Relaxed point defects in Nd2Os3B5 (C2)

Each is one defect in a periodic cell, named by the atoms that it adds and removes. Nearby atoms may have rearranged, and its site needn't be the most stable one. Unless it was free, the lattice is the bulk crystal's, which may come from another functional.

One Nd vacancy (B40Nd15Os24), relaxed in r2SCAN:
79
Lattice="-4.7588 8.1007 6.5766 9.5177 0 -13.1532 -1.1877 0 -13.1629" pbc="T T T"
B 5.96 1.938 -22.932
B 3.184 2.898 -18.973
B 3.161 6.941 -18.972
Nd 5.978 1.954 -18.245
B 3.616 4.019 -17.691
B 3.578 8.069 -17.68
Os 3.044 1.949 -17.086
Os 3.03 5.972 -17.089
B 6.525 3.98 -16.479
B 1.198 6.07 -16.367
Os 4.675 3.961 -15.829
B 4.105 1.99 -15.21
B 4.085 6.034 -15.219
Nd 7.098 2.011 -14.747
Nd 1.738 4.065 -14.741
B 4.542 0.864 -13.918
B 4.517 4.909 -13.941
Os 4.158 2.849 -13.159
Os 4.208 6.91 -13.173
B 3.783 0.868 -12.383
B -1.591 2.89 -12.392
B 3.807 4.928 -12.399
B -1.56 6.933 -12.411
Nd 1.205 2.032 -11.57
Nd 1.234 6.109 -11.638
Nd 6.567 4.012 -11.531
B 4.193 1.999 -11.091
B -1.157 4.02 -11.101
B 4.246 6.056 -11.115
B -1.162 8.074 -11.123
Os -1.719 1.959 -10.5
Os 3.643 3.988 -10.503
Os -1.699 6.004 -10.502
Os 3.658 8.027 -10.506
B 1.783 4.044 -9.88
B -3.558 6.031 -9.864
B 1.786 8.067 -9.895
Os -0.076 8.033 -9.256
Os 5.261 1.953 -9.22
Os -0.071 3.991 -9.238
Os 5.283 6.004 -9.228
B -0.679 2.024 -8.639
B 4.697 4.034 -8.633
B -0.646 6.058 -8.632
Nd 2.3 2.01 -8.164
Nd -2.995 4.008 -8.167
Nd 2.351 6.098 -8.161
Nd -2.996 8.1 -8.164
B -0.379 0.875 -7.37
B 5.086 2.891 -7.35
B -0.215 4.933 -7.343
B 5.133 6.939 -7.328
Os 4.676 0.823 -6.593
Os -0.557 2.875 -6.573
Os 4.75 4.877 -6.579
Os -0.602 6.91 -6.581
B -0.895 0.878 -5.79
B -0.966 4.931 -5.813
Nd 1.819 4.068 -4.971
Nd -3.556 6.061 -5.01
Nd 1.814 8.082 -4.843
B -0.522 2.007 -4.523
B -0.555 6.064 -4.522
Os -1.127 3.965 -3.939
Os -1.176 8.038 -3.912
B 2.374 1.99 -3.285
B -3.064 8.066 -3.269
Os 0.49 5.984 -2.666
Os 0.516 1.95 -2.648
Os -4.935 8.02 -2.642
B -0.068 4.013 -2.054
B 0.012 8.065 -2.077
Nd -2.443 6.046 -1.606
B 0.365 2.889 -0.754
B 0.339 6.943 -0.79
Os -0.012 0.819 0.002
Os -0.022 4.874 0
Nd -2.937 8.072 1.599
B -4.81 8.07 4.532
